Relaxed point defects in TiO2 (Pbca)

Each is one defect in a periodic cell, named by the atoms that it adds and removes. Nearby atoms may have rearranged, and its site needn't be the most stable one. Unless it was free, the lattice is the bulk crystal's, which may come from another functional.

Co in place of one Ti atom (CoO64Ti31, charge -2, atomic moments summing to 3 μB), loosely relaxed in r2SCAN:
96
Lattice="0 9.1892 -5.4542 0 -9.1892 -5.4542 -10.2685 0 -5.4542" pbc="T T T"
O -8.61 0.06 -14.449
Ti -8.403 -1.155 -13.121
Ti -9.571 3.39 -13.117
O -10.092 -2.115 -13.036
O -7.885 2.473 -13.03
O -6.743 -0.096 -12.821
O -8.64 -4.689 -11.722
O -9.327 -0.09 -11.724
O -4.181 -0.089 -11.72
O -8.642 4.499 -11.714
O -7.505 -2.119 -11.502
Ti -5.844 -1.173 -11.457
O -5.32 2.475 -11.511
Ti -6.997 3.414 -11.448
Ti -8.386 -3.398 -10.362
Ti -3.262 -3.391 -10.392
Ti -9.557 1.184 -10.364
Ti -4.433 1.191 -10.382
Ti -8.418 5.761 -10.355
Co -9.581 -7.964 -10.331
O -7.787 -7.032 -10.291
O -10.082 -2.479 -10.319
O -4.945 -2.466 -10.304
O -7.881 2.119 -10.314
O -2.767 2.13 -10.295
O -10.075 6.712 -10.311
O -6.738 -4.48 -10.104
O -6.081 0.096 -10.099
O -1.044 0.059 -10.083
O -6.745 4.68 -10.094
O -9.326 -4.506 -9.003
O -4.182 -4.505 -9.007
O -8.634 0.097 -9.007
O -3.544 0.1 -8.978
O -9.334 4.693 -8.993
O -4.176 4.685 -9.001
Ti -7.03 -7.999 -8.754
O -5.31 -7.078 -8.783
O -7.509 -2.49 -8.79
O -2.386 -2.467 -8.794
O -5.325 2.125 -8.79
O -7.509 6.697 -8.779
Ti -5.858 -3.395 -8.731
Ti -0.693 -3.407 -8.717
Ti -6.999 1.174 -8.711
Ti -1.846 1.175 -8.738
O -0.213 2.137 -8.715
Ti -5.838 5.768 -8.707
Ti -4.436 -5.77 -7.676
Ti -3.272 -1.182 -7.657
Ti -4.425 3.407 -7.653
O -2.756 -6.716 -7.582
O -10.087 -2.144 -7.6
O -4.946 -2.122 -7.573
Ti -8.446 -1.147 -7.578
O -7.892 2.479 -7.585
O -2.756 2.474 -7.569
Ti -9.586 3.397 -7.59
O -4.941 7.07 -7.578
Ti -3.255 7.991 -7.649
O -6.081 -4.692 -7.377
O -0.972 -4.667 -7.379
O -6.742 -0.088 -7.366
O -1.633 -0.093 -7.36
O -6.062 4.503 -7.374
O -0.948 4.504 -7.366
O -3.534 -4.678 -6.282
O -9.323 -0.152 -6.301
O -4.179 -0.1 -6.26
O -3.513 4.505 -6.272
O -0.226 -6.686 -6.114
O -7.502 -2.132 -6.056
O -2.379 -2.123 -6.06
O -5.297 2.471 -6.063
O -2.387 7.062 -6.073
Ti -1.847 -5.8 -6
Ti -5.835 -1.204 -5.984
Ti -0.703 -1.189 -5.994
O -0.18 2.49 -6.033
Ti -7.014 3.368 -5.961
Ti -1.862 3.411 -5.993
Ti -0.683 8.067 -5.952
Ti -3.267 -3.434 -4.942
O -4.948 -2.48 -4.853
Ti -4.429 1.18 -4.925
O -2.746 2.118 -4.849
O -1.629 -4.498 -4.651
O -6.06 0.079 -4.637
O -0.943 0.089 -4.64
O -1.625 4.694 -4.648
O -3.503 0.091 -3.541
Ti -0.697 -3.408 -3.257
O -2.379 -2.472 -3.336
Ti -1.859 1.188 -3.262
O -0.182 2.117 -3.34
O -1.622 -0.092 -1.919

Co in place of one Ti atom (CoO64Ti31, charge +2, atomic moments summing to 2.7 μB), loosely relaxed in r2SCAN:
96
Lattice="0 9.1892 -5.4542 0 -9.1892 -5.4542 -10.2685 0 -5.4542" pbc="T T T"
O -8.692 0.111 -14.479
Ti -8.453 -1.185 -13.128
O -7.874 2.488 -13.06
Ti -9.538 3.429 -13.103
O -10.096 -2.141 -13.012
O -6.793 -0.107 -12.838
O -8.663 -4.71 -11.722
O -9.323 -0.109 -11.714
O -4.199 -0.101 -11.734
O -8.639 4.505 -11.73
O -7.532 -2.138 -11.533
O -5.306 2.472 -11.508
Ti -5.854 -1.209 -11.445
Ti -6.985 3.414 -11.439
Ti -8.425 -3.414 -10.4
Ti -3.285 -3.432 -10.365
Ti -9.561 1.178 -10.392
Ti -4.421 1.165 -10.389
Ti -8.41 5.784 -10.377
Co -9.634 -7.995 -10.324
O -8.036 -7.123 -10.329
O -10.09 -2.467 -10.282
O -4.963 -2.499 -10.324
O -7.878 2.12 -10.307
O -2.715 2.092 -10.313
O -10.098 6.739 -10.274
O -6.786 -4.535 -10.078
O -6.07 0.088 -10.1
O -0.851 0.17 -10.116
O -6.765 4.702 -10.1
O -9.319 -4.474 -8.985
O -4.189 -4.509 -8.993
O -8.659 0.11 -8.976
O -3.453 0.084 -9.021
O -9.319 4.68 -9
O -4.202 4.698 -8.991
O -0.135 2.113 -8.854
O -5.334 -7.072 -8.79
O -7.505 -2.466 -8.812
O -2.385 -2.497 -8.77
O -5.297 2.109 -8.784
O -7.527 6.723 -8.799
Ti -7.011 -8.035 -8.704
Ti -5.817 -3.438 -8.713
Ti -0.716 -3.43 -8.692
Ti -6.975 1.191 -8.737
Ti -1.876 1.208 -8.673
Ti -5.848 5.808 -8.729
Ti -8.329 -1.219 -7.714
Ti -9.538 3.387 -7.681
Ti -4.43 3.422 -7.653
Ti -3.284 8.021 -7.659
O -2.747 -6.717 -7.572
Ti -4.43 -5.815 -7.645
O -4.952 -2.12 -7.589
Ti -3.273 -1.2 -7.644
O -7.864 2.458 -7.562
O -2.739 2.484 -7.582
O -4.959 7.079 -7.585
O -10.069 -2.066 -7.526
O -6.066 -4.689 -7.358
O -6.749 -0.107 -7.389
O -1.604 -0.098 -7.372
O -6.087 4.509 -7.365
O -0.934 4.506 -7.365
O -0.912 -4.742 -7.34
O -4.195 -0.09 -6.274
O -3.501 4.498 -6.27
O -3.493 -4.708 -6.248
O -9.285 0.028 -6.179
O -7.554 -2.077 -6.054
O -2.395 -2.117 -6.054
O -5.332 2.483 -6.054
O -0.176 2.459 -6.098
O -0.14 -6.769 -6.008
Ti -1.866 -5.774 -5.961
Ti -5.834 -1.169 -5.989
Ti -0.718 -1.184 -5.968
Ti -6.979 3.45 -6.036
Ti -1.841 3.416 -5.98
O -2.383 7.083 -6.034
Ti -0.731 7.937 -6.022
Ti -3.276 -3.407 -4.914
O -4.96 -2.466 -4.853
Ti -4.423 1.2 -4.925
O -2.75 2.124 -4.855
O -6.112 0.127 -4.668
O -1.619 -4.495 -4.616
O -0.946 0.1 -4.636
O -1.61 4.685 -4.635
O -3.513 0.101 -3.542
Ti -0.712 -3.409 -3.261
O -2.382 -2.465 -3.319
Ti -1.86 1.199 -3.26
O -0.185 2.123 -3.342
O -1.606 -0.077 -1.889

Co in place of one Ti atom (CoO128Ti63, charge +1, atomic moments summing to 1.9 μB), loosely relaxed in r2SCAN:
192
Lattice="10.2685 -9.1892 0 10.2685 9.1892 0 0 -9.1892 10.9085" pbc="T T T"
Ti 6.998 -3.4 0.543
Ti 12.131 -3.415 0.525
Ti 5.841 1.192 0.534
Ti 10.976 1.186 0.528
Ti 16.108 1.178 0.53
Ti 6.981 5.771 0.542
Ti 12.127 5.782 0.533
Co 10.862 -8.031 0.571
O 7.543 -7.088 0.605
O 12.581 -7.104 0.585
O 5.317 -2.474 0.605
O 10.451 -2.475 0.609
O 15.577 -2.477 0.601
O 7.518 2.127 0.605
O 12.658 2.121 0.604
O 10.444 6.74 0.617
O 9.389 -9.031 0.786
O 8.644 -4.502 0.829
O 13.766 -4.517 0.825
O 4.19 0.099 0.809
O 9.326 0.098 0.818
O 14.471 0.094 0.821
O 8.643 4.694 0.814
O 13.771 4.698 0.816
O 11.823 -9.066 1.858
O 6.069 -4.494 1.917
O 11.212 -4.489 1.915
O 16.342 -4.504 1.912
O 6.755 0.103 1.915
O 11.896 0.099 1.913
O 17.072 0.091 1.898
O 11.203 4.693 1.908
Ti 13.496 -7.979 2.141
O 10.133 -7.089 2.076
O 2.739 -2.466 2.118
O 7.88 -2.471 2.128
O 13.014 -2.473 2.121
O 18.148 -2.479 2.128
O 4.922 2.131 2.113
O 10.087 2.122 2.123
O 15.235 2.114 2.131
Ti 8.394 -7.975 2.245
Ti 4.418 -3.397 2.199
Ti 9.564 -3.398 2.206
Ti 14.686 -3.415 2.192
Ti 8.407 1.189 2.198
Ti 13.545 1.188 2.201
Ti 9.556 5.775 2.206
Ti 1.831 -1.162 3.224
O 10.439 -11.313 3.34
O 7.525 -6.7 3.336
O 12.659 -6.7 3.331
Ti 5.826 -5.763 3.264
Ti 10.995 -5.771 3.251
Ti 16.101 -5.787 3.257
O 5.303 -2.107 3.325
O 10.449 -2.114 3.339
O 15.587 -2.115 3.324
Ti 6.988 -1.176 3.259
Ti 12.131 -1.181 3.255
Ti 17.267 -1.194 3.262
O 7.511 2.474 3.333
O 12.656 2.478 3.329
Ti 10.975 3.409 3.255
O 8.658 -9.283 3.543
O 4.188 -4.683 3.543
O 9.33 -4.689 3.541
O 3.456 -0.09 3.497
O 8.639 -0.09 3.545
O 13.779 -0.093 3.543
O 9.324 4.497 3.547
O 14.463 -4.682 3.551
O 6.083 -9.276 4.631
O 11.203 -9.285 4.639
O 1.622 -4.689 4.638
O 6.764 -4.681 4.645
O 11.89 -4.681 4.639
O 17.03 -4.688 4.641
O 6.056 -0.087 4.628
O 11.213 -0.093 4.646
O 10.083 -6.721 4.823
O 2.723 -2.111 4.83
Ti 9.565 -10.381 4.944
O 4.952 -6.708 4.853
O 15.219 -6.708 4.854
Ti 3.27 -5.777 4.926
Ti 8.418 -5.76 4.936
Ti 13.543 -5.774 4.931
Ti 18.672 -5.783 4.927
O 7.874 -2.109 4.858
O 13.022 -2.116 4.851
O 18.151 -2.117 4.854
Ti 4.4 -1.175 4.906
Ti 9.555 -1.179 4.927
Ti 14.704 -1.189 4.918
O 10.085 2.475 4.855
Ti 5.853 -7.999 5.978
Ti 10.971 -8.001 5.978
Ti 16.101 -8.007 5.981
Ti 1.862 -3.399 5.972
Ti 6.972 -3.393 5.988
Ti 12.128 -3.403 5.98
Ti 17.267 -3.413 5.986
O 5.297 -2.465 6.045
Ti 10.97 1.185 5.982
O 10.441 -11.676 6.077
O 2.386 -7.072 6.059
O 7.526 -7.062 6.056
O 12.647 -7.062 6.059
O 17.783 -7.072 6.061
O 10.452 -2.464 6.067
O 15.591 -2.475 6.059
O 9.325 -9.092 6.273
O 14.445 -9.088 6.256
O 3.502 -4.496 6.267
O 8.646 -4.486 6.279
O 13.772 -4.492 6.279
O 18.912 -4.511 6.282
O 9.324 0.099 6.273
O 14.466 0.096 6.261
O 11.219 -13.706 7.367
O 6.763 -9.093 7.364
O 11.884 -9.09 7.367
O 17.023 -9.097 7.365
O 6.067 -4.488 7.372
O 11.212 -4.483 7.373
O 16.348 -4.503 7.372
O 11.887 0.106 7.386
O 7.891 -11.677 7.591
O 13.006 -11.659 7.57
Ti 3.297 -7.995 7.63
O 4.962 -7.064 7.573
O 10.083 -7.054 7.568
O 15.217 -7.073 7.582
Ti 9.559 -3.405 7.645
O 7.882 -2.468 7.587
O 13.025 -2.458 7.582
O 10.084 2.111 7.594
Ti 9.561 -12.619 7.672
Ti 8.407 -7.996 7.661
Ti 13.533 -8.005 7.652
Ti 18.67 -7.995 7.651
Ti 4.41 -3.416 7.664
Ti 14.71 -3.413 7.655
Ti 11.011 -14.984 8.691
Ti 7 -10.371 8.71
Ti 12.121 -10.374 8.707
Ti 5.827 -5.768 8.722
Ti 10.976 -5.776 8.71
Ti 16.108 -5.79 8.711
Ti 6.981 -1.178 8.709
Ti 12.191 -1.17 8.704
O 5.322 -11.309 8.787
O 10.446 -11.324 8.794
O 15.58 -11.305 8.785
O 2.406 -6.719 8.779
O 7.518 -6.705 8.786
O 12.653 -6.708 8.786
O 17.788 -6.716 8.791
O 10.465 -2.079 8.808
O 9.359 -13.928 9.027
O 3.531 -9.284 8.984
O 8.645 -9.283 8.999
O 13.771 -9.284 8.996
O 4.178 -4.694 9.004
O 9.331 -4.672 9.001
O 14.469 -4.688 9.004
O 8.647 -0.083 9.009
O 6.771 -13.893 10.112
O 11.885 -13.904 10.103
O 6.083 -9.282 10.099
O 11.208 -9.286 10.095
O 16.342 -9.282 10.091
O 6.758 -4.681 10.094
O 11.895 -4.678 10.092
O 0.955 -9.209 10.155
O 7.882 -11.312 10.308
O 13.015 -11.317 10.299
O 4.944 -6.716 10.307
O 10.088 -6.71 10.301
O 15.224 -6.713 10.314
O 7.886 -2.105 10.322
O 13.008 -2.092 10.317
Ti 9.568 -1.239 10.317
O 10.123 -15.98 10.386
Ti 8.397 -14.966 10.399
Ti 13.508 -15.024 10.411
Ti 4.443 -10.368 10.387
Ti 9.561 -10.374 10.387
Ti 14.688 -10.376 10.377
Ti 8.409 -5.778 10.377
Ti 13.54 -5.779 10.381

Co in place of one Ti atom (CoO128Ti63, atomic moments summing to 1 μB), loosely relaxed in r2SCAN:
192
Lattice="10.2685 -9.1892 0 10.2685 9.1892 0 0 -9.1892 10.9085" pbc="T T T"
Ti 6.998 -3.418 0.53
Ti 12.13 -3.414 0.529
Ti 5.834 1.188 0.529
Ti 10.97 1.187 0.528
Ti 16.103 1.184 0.531
Ti 6.996 5.789 0.527
Ti 12.123 5.786 0.53
Co 10.883 -8.016 0.599
O 7.516 -7.072 0.617
O 12.591 -7.096 0.585
O 5.32 -2.478 0.605
O 10.449 -2.475 0.605
O 15.58 -2.474 0.601
O 7.513 2.125 0.605
O 12.651 2.119 0.602
O 10.449 6.732 0.612
O 9.376 -9.024 0.796
O 8.645 -4.507 0.825
O 13.768 -4.511 0.824
O 4.187 0.095 0.809
O 9.321 0.095 0.817
O 14.461 0.093 0.819
O 8.641 4.692 0.812
O 13.77 4.691 0.819
O 11.825 -9.071 1.861
O 6.072 -4.499 1.915
O 11.213 -4.489 1.919
O 16.342 -4.499 1.911
O 6.751 0.101 1.914
O 11.89 0.097 1.913
O 17.062 0.09 1.895
O 11.205 4.69 1.91
Ti 13.496 -7.981 2.14
O 10.122 -7.079 2.092
O 2.74 -2.468 2.119
O 7.878 -2.473 2.127
O 13.017 -2.471 2.122
O 18.15 -2.475 2.127
O 4.918 2.132 2.114
O 10.081 2.12 2.124
O 15.225 2.114 2.131
Ti 8.407 -7.988 2.221
Ti 4.419 -3.404 2.195
Ti 9.56 -3.404 2.199
Ti 14.692 -3.411 2.194
Ti 8.401 1.189 2.199
Ti 13.538 1.188 2.2
Ti 9.559 5.781 2.198
Ti 1.833 -1.156 3.221
O 10.438 -11.31 3.338
O 7.529 -6.705 3.327
O 12.655 -6.7 3.329
Ti 5.834 -5.772 3.258
Ti 10.992 -5.77 3.256
Ti 16.098 -5.779 3.254
O 5.3 -2.111 3.324
O 10.446 -2.116 3.334
O 15.587 -2.113 3.324
Ti 6.985 -1.181 3.257
Ti 12.126 -1.183 3.257
Ti 17.269 -1.186 3.257
O 7.508 2.476 3.33
O 12.65 2.48 3.328
Ti 10.968 3.411 3.256
O 8.649 -9.28 3.545
O 4.19 -4.685 3.542
O 9.327 -4.688 3.539
O 14.46 -4.678 3.55
O 3.461 -0.089 3.502
O 8.635 -0.09 3.545
O 13.775 -0.091 3.542
O 9.32 4.501 3.544
O 6.08 -9.277 4.629
O 11.201 -9.284 4.64
O 1.618 -4.689 4.64
O 6.76 -4.682 4.639
O 11.893 -4.678 4.646
O 17.024 -4.687 4.642
O 6.054 -0.087 4.628
O 11.206 -0.092 4.64
O 10.082 -6.719 4.83
O 2.724 -2.113 4.84
Ti 9.559 -10.381 4.938
O 4.951 -6.708 4.851
O 15.216 -6.708 4.853
Ti 3.269 -5.775 4.925
Ti 8.414 -5.765 4.931
Ti 13.537 -5.771 4.93
Ti 18.67 -5.78 4.926
O 7.872 -2.11 4.855
O 13.017 -2.113 4.852
O 18.145 -2.118 4.856
Ti 4.398 -1.179 4.908
Ti 9.555 -1.181 4.926
Ti 14.701 -1.187 4.919
O 10.081 2.475 4.854
Ti 5.849 -7.999 5.976
Ti 10.968 -8.002 5.978
Ti 16.097 -8.006 5.98
Ti 1.851 -3.406 5.981
Ti 6.975 -3.397 5.984
Ti 12.134 -3.393 5.999
Ti 17.259 -3.414 5.992
O 5.297 -2.467 6.046
Ti 10.973 1.184 5.988
O 10.438 -11.675 6.072
O 2.384 -7.068 6.051
O 7.525 -7.064 6.053
O 12.644 -7.063 6.059
O 17.779 -7.072 6.056
O 10.446 -2.468 6.064
O 15.583 -2.471 6.06
O 9.323 -9.094 6.273
O 14.441 -9.089 6.257
O 3.5 -4.497 6.268
O 8.638 -4.49 6.272
O 13.775 -4.494 6.278
O 18.907 -4.513 6.284
O 9.321 0.095 6.271
O 14.468 0.097 6.261
O 11.21 -13.708 7.378
O 6.762 -9.095 7.362
O 11.884 -9.091 7.367
O 17.017 -9.098 7.364
O 6.067 -4.49 7.367
O 11.204 -4.49 7.37
O 16.341 -4.499 7.373
O 11.904 0.103 7.363
O 7.888 -11.677 7.59
O 13.007 -11.661 7.574
Ti 3.285 -8.004 7.633
O 4.96 -7.065 7.569
O 10.081 -7.059 7.572
O 15.216 -7.072 7.582
O 7.877 -2.471 7.583
O 13.015 -2.463 7.59
O 10.082 2.111 7.588
Ti 9.562 -12.626 7.673
Ti 8.404 -7.996 7.657
Ti 13.535 -8 7.652
Ti 18.665 -7.999 7.65
Ti 4.415 -3.415 7.663
Ti 9.556 -3.404 7.652
Ti 14.678 -3.395 7.661
Ti 10.994 -15.001 8.721
Ti 7.001 -10.374 8.709
Ti 12.12 -10.375 8.707
Ti 5.824 -5.769 8.714
Ti 10.97 -5.775 8.71
Ti 16.109 -5.777 8.713
Ti 6.989 -1.181 8.717
O 5.321 -11.306 8.788
O 10.446 -11.321 8.792
O 15.579 -11.306 8.785
O 2.397 -6.719 8.773
O 7.511 -6.708 8.785
O 12.647 -6.709 8.784
O 17.789 -6.717 8.794
O 10.447 -2.099 8.797
Ti 12.131 -1.124 8.764
O 9.345 -13.92 9.025
O 3.527 -9.275 8.993
O 8.646 -9.282 8.997
O 13.77 -9.284 8.995
O 4.179 -4.692 8.999
O 9.322 -4.68 8.997
O 14.462 -4.685 9.005
O 8.635 -0.085 8.996
O 6.767 -13.891 10.104
O 11.883 -13.893 10.102
O 0.943 -9.253 10.11
O 6.085 -9.282 10.098
O 11.206 -9.284 10.094
O 16.337 -9.279 10.092
O 6.755 -4.678 10.092
O 11.889 -4.683 10.093
O 7.884 -11.313 10.307
O 13.014 -11.314 10.3
O 4.942 -6.716 10.304
O 10.08 -6.712 10.303
O 15.218 -6.715 10.311
O 7.891 -2.095 10.322
O 13.027 -2.115 10.313
Ti 9.595 -1.178 10.341
O 10.106 -15.967 10.363
Ti 8.418 -14.995 10.405
Ti 13.505 -15.014 10.407
Ti 4.438 -10.377 10.383
Ti 9.559 -10.377 10.384
Ti 14.689 -10.375 10.377
Ti 8.4 -5.776 10.378
Ti 13.539 -5.776 10.379

Fe in place of one Ti atom (FeO64Ti31, charge +2, atomic moments summing to 3.7 μB), loosely relaxed in r2SCAN:
96
Lattice="0 9.1892 -5.4542 0 -9.1892 -5.4542 -10.2685 0 -5.4542" pbc="T T T"
O -8.715 0.115 -14.491
Ti -8.437 -1.201 -13.116
Ti -9.531 3.43 -13.103
O -10.096 -2.142 -13.012
O -7.872 2.483 -13.042
O -6.803 -0.1 -12.855
O -8.672 -4.719 -11.707
O -9.316 -0.106 -11.724
O -4.204 -0.097 -11.737
O -8.646 4.501 -11.723
O -7.535 -2.136 -11.54
Ti -5.853 -1.191 -11.453
O -5.307 2.476 -11.514
Ti -6.983 3.411 -11.437
Ti -8.419 -3.414 -10.394
Ti -3.287 -3.421 -10.367
Ti -9.559 1.181 -10.389
Ti -4.422 1.177 -10.389
Ti -8.41 5.787 -10.385
Fe -9.608 -8.022 -10.322
O -7.987 -7.108 -10.315
O -10.09 -2.464 -10.286
O -4.962 -2.486 -10.325
O -7.877 2.12 -10.306
O -2.735 2.11 -10.309
O -10.099 6.729 -10.278
O -6.78 -4.516 -10.084
O -6.079 0.093 -10.106
O -0.867 0.164 -10.108
O -6.764 4.705 -10.099
O -9.312 -4.469 -8.978
O -4.192 -4.5 -8.994
O -8.664 0.114 -8.979
O -3.463 0.087 -9.021
O -9.309 4.691 -8.996
O -4.203 4.697 -8.986
O -0.13 2.123 -8.863
O -5.333 -7.064 -8.795
O -2.383 -2.495 -8.771
O -7.513 -2.45 -8.808
O -5.297 2.11 -8.786
O -7.532 6.737 -8.807
Ti -7 -7.996 -8.729
Ti -5.829 -3.425 -8.715
Ti -0.718 -3.428 -8.693
Ti -6.972 1.196 -8.73
Ti -1.885 1.198 -8.684
Ti -5.849 5.782 -8.708
Ti -4.427 -5.801 -7.65
Ti -8.35 -1.199 -7.687
Ti -9.52 3.404 -7.686
Ti -3.284 8.018 -7.651
O -2.75 -6.716 -7.576
O -4.949 -2.116 -7.59
Ti -3.273 -1.198 -7.645
O -7.859 2.472 -7.578
O -2.743 2.482 -7.584
Ti -4.441 3.418 -7.641
O -4.959 7.078 -7.587
O -10.075 -2.077 -7.53
O -6.069 -4.685 -7.361
O -6.751 -0.101 -7.382
O -1.604 -0.096 -7.374
O -6.095 4.499 -7.361
O -0.933 4.497 -7.372
O -0.909 -4.751 -7.34
O -4.19 -0.092 -6.276
O -3.502 4.499 -6.268
O -3.493 -4.706 -6.249
O -9.282 -0.01 -6.194
O -7.538 -2.099 -6.064
O -2.394 -2.119 -6.054
O -5.33 2.477 -6.051
O -0.174 2.453 -6.1
O -0.123 -6.831 -6.022
Ti -1.892 -5.764 -5.963
Ti -5.83 -1.173 -5.985
Ti -0.723 -1.19 -5.97
Ti -7.008 3.391 -5.983
Ti -1.852 3.417 -5.983
O -2.381 7.089 -6.034
Ti -0.723 7.963 -6.006
Ti -3.281 -3.398 -4.9
O -4.954 -2.474 -4.856
Ti -4.42 1.191 -4.93
O -2.749 2.122 -4.858
O -6.097 0.107 -4.654
O -1.607 -4.499 -4.627
O -0.942 0.104 -4.642
O -1.611 4.685 -4.637
O -3.513 0.101 -3.542
Ti -0.706 -3.398 -3.252
O -2.384 -2.473 -3.321
Ti -1.866 1.186 -3.261
O -0.18 2.131 -3.337
O -1.611 -0.085 -1.905

Fe in place of one Ti atom (FeO128Ti63, charge -2, atomic moments summing to 3.9 μB), loosely relaxed in r2SCAN:
192
Lattice="10.2685 -9.1892 0 10.2685 9.1892 0 0 -9.1892 10.9085" pbc="T T T"
Ti 6.991 -3.421 0.529
Ti 12.135 -3.414 0.544
Ti 5.837 1.184 0.536
Ti 10.971 1.186 0.539
Ti 16.106 1.188 0.541
Ti 7.005 5.797 0.523
Ti 12.127 5.785 0.545
Fe 10.975 -7.965 0.567
O 7.506 -7.064 0.616
O 12.728 -7.04 0.626
O 5.315 -2.477 0.611
O 10.451 -2.471 0.608
O 15.59 -2.465 0.611
O 7.519 2.118 0.612
O 12.648 2.121 0.609
O 10.458 6.713 0.613
O 8.639 -4.496 0.82
O 13.781 -4.48 0.819
O 4.203 0.083 0.825
O 9.324 0.092 0.823
O 14.45 0.095 0.82
O 19.547 0.063 0.845
O 8.642 4.692 0.821
O 13.779 4.68 0.823
O 11.928 -9.116 1.931
O 6.077 -4.505 1.916
O 11.208 -4.498 1.914
O 16.343 -4.498 1.915
O 6.761 0.091 1.918
O 11.889 0.094 1.918
O 17.001 0.096 1.924
O 11.207 4.684 1.919
O 2.751 -2.487 2.132
O 7.881 -2.473 2.13
O 13.018 -2.468 2.134
O 18.151 -2.47 2.128
O 4.96 2.113 2.132
O 10.083 2.119 2.131
O 15.209 2.125 2.127
Ti 8.425 -8.011 2.174
Ti 13.521 -8.009 2.188
O 10.045 -7.036 2.189
Ti 4.425 -3.408 2.201
Ti 9.557 -3.419 2.199
Ti 14.697 -3.411 2.196
Ti 8.405 1.185 2.204
Ti 13.536 1.187 2.202
Ti 9.567 5.794 2.201
O 10.439 -11.304 3.338
O 7.507 -6.714 3.345
O 12.649 -6.72 3.343
Ti 5.846 -5.785 3.263
Ti 10.967 -5.791 3.263
Ti 16.101 -5.783 3.253
O 5.318 -2.123 3.339
O 10.448 -2.117 3.331
O 15.58 -2.117 3.341
Ti 1.862 -1.162 3.26
Ti 6.994 -1.188 3.265
Ti 12.123 -1.185 3.27
Ti 17.259 -1.175 3.26
O 7.519 2.477 3.335
O 12.65 2.476 3.336
Ti 10.97 3.412 3.27
O 4.191 -4.687 3.549
O 14.458 -4.69 3.545
O 9.325 4.505 3.546
O 8.63 -9.279 3.556
O 9.321 -4.676 3.559
O 3.521 -0.095 3.561
O 8.643 -0.093 3.55
O 13.774 -0.088 3.551
O 6.072 -9.282 4.648
O 11.203 -9.275 4.648
O 1.623 -4.685 4.643
O 6.748 -4.683 4.644
O 17.025 -4.687 4.641
O 6.08 -0.094 4.648
O 11.204 -0.091 4.642
O 11.9 -4.685 4.652
Ti 9.553 -10.366 4.921
O 4.947 -6.715 4.857
O 10.084 -6.703 4.882
O 15.219 -6.716 4.855
Ti 3.272 -5.772 4.929
Ti 8.399 -5.78 4.921
Ti 13.535 -5.781 4.924
Ti 18.676 -5.778 4.926
O 2.755 -2.125 4.873
O 7.884 -2.12 4.854
O 13.013 -2.115 4.856
O 18.145 -2.12 4.857
Ti 4.416 -1.186 4.927
Ti 9.565 -1.187 4.93
Ti 14.691 -1.182 4.931
O 10.082 2.475 4.853
Ti 5.836 -8.003 5.993
Ti 10.969 -8.004 5.997
Ti 16.107 -8.006 5.989
Ti 1.853 -3.412 6.002
Ti 6.99 -3.407 5.99
Ti 12.133 -3.408 6.005
Ti 17.256 -3.412 5.991
Ti 10.977 1.187 6.004
O 10.451 -11.654 6.058
O 2.382 -7.062 6.06
O 7.514 -7.069 6.069
O 12.652 -7.071 6.068
O 17.786 -7.068 6.061
O 5.318 -2.474 6.067
O 10.447 -2.479 6.059
O 15.579 -2.472 6.064
O 9.321 -9.094 6.282
O 14.461 -9.097 6.281
O 3.508 -4.504 6.28
O 8.631 -4.504 6.274
O 13.783 -4.508 6.274
O 18.908 -4.498 6.27
O 9.325 0.088 6.278
O 14.458 0.096 6.278
O 11.198 -13.682 7.371
O 6.753 -9.095 7.375
O 11.894 -9.097 7.375
O 17.026 -9.093 7.372
O 6.078 -4.502 7.369
O 11.205 -4.513 7.368
O 16.341 -4.501 7.367
O 11.898 0.099 7.358
O 7.879 -11.659 7.577
O 13.015 -11.665 7.592
O 4.947 -7.069 7.582
O 10.083 -7.076 7.597
O 15.218 -7.067 7.584
O 7.879 -2.474 7.58
O 13.017 -2.484 7.579
O 10.082 2.126 7.568
Ti 9.568 -12.6 7.65
Ti 3.261 -8.008 7.665
Ti 8.402 -8.003 7.658
Ti 13.543 -8.002 7.654
Ti 18.678 -7.998 7.654
Ti 4.428 -3.414 7.663
Ti 9.559 -3.409 7.658
Ti 14.672 -3.395 7.655
Ti 6.996 -10.379 8.716
Ti 12.131 -10.375 8.722
Ti 5.831 -5.779 8.718
Ti 10.972 -5.778 8.724
Ti 16.105 -5.766 8.717
Ti 7 -1.187 8.723
Ti 10.953 -14.969 8.759
O 5.318 -11.308 8.791
O 10.451 -11.301 8.79
O 15.583 -11.304 8.792
O 2.374 -6.712 8.791
O 7.514 -6.716 8.794
O 12.649 -6.717 8.791
O 17.78 -6.71 8.786
O 10.441 -2.15 8.778
Ti 12.086 -1.153 8.766
O 9.303 -13.848 8.999
O 3.511 -9.278 9.008
O 8.642 -9.282 9.004
O 13.779 -9.279 9.004
O 4.201 -4.686 8.999
O 9.321 -4.697 9.002
O 14.45 -4.686 9
O 8.637 -0.086 9.001
O 6.738 -13.864 10.091
O 11.895 -13.87 10.097
O 6.081 -9.284 10.099
O 11.209 -9.278 10.1
O 16.342 -9.277 10.1
O 6.759 -4.688 10.099
O 11.892 -4.688 10.102
O 11.192 -0.148 10.052
O 10.048 -15.865 10.258
O 7.884 -11.308 10.311
O 13.017 -11.301 10.314
O 4.96 -6.716 10.309
O 10.082 -6.714 10.317
O 15.215 -6.715 10.309
O 7.876 -2.122 10.3
O 13.028 -2.133 10.309
Ti 8.418 -14.98 10.371
Ti 13.525 -14.999 10.407
Ti 4.427 -10.375 10.381
Ti 9.562 -10.378 10.384
Ti 14.694 -10.372 10.384
Ti 8.402 -5.776 10.386
Ti 13.54 -5.777 10.381
Ti 9.58 -1.139 10.4
